Relaxed crystal structures

SiO2 (P212121), relaxed in r2SCAN:
{"group": "P2_12_12_1", "cell": {"a": 4.929, "b": 8.3, "c": 26.396}, "sites": [["Si", "4a", 0.0096, 0.1856, 0.028], ["Si", "4a", -0.0101, 0.7972, 0.3606], ["Si", "4a", -0.0111, 0.8315, 0.6956], ["Si", "4a", 0.1523, 0.6715, 0.1379], ["Si", "4a", 0.1522, 0.7059, 0.806], ["Si", "4a", 0.1512, 0.8111, 0.0281], ["O", "4a", 0.1185, 0.5138, 0.8044], ["O", "4a", 0.0719, 0.7395, 0.0828], ["O", "4a", 0.1182, 0.4793, 0.1385], ["O", "4a", 0.1163, 0.0033, 0.0287], ["O", "4a", 0.0865, 0.7411, 0.4162], ["O", "4a", 0.0375, 0.2313, 0.515], ["O", "4a", 0.0789, 0.7804, 0.7516], ["O", "4a", 0.0363, 0.2527, 0.3192], ["O", "4a", 0.0364, 0.2842, 0.6505], ["O", "4a", 0.2463, 0.8192, 0.6579], ["O", "4a", 0.2467, 0.786, 0.3228], ["O", "4a", 0.2473, 0.6975, 0.5097]]}
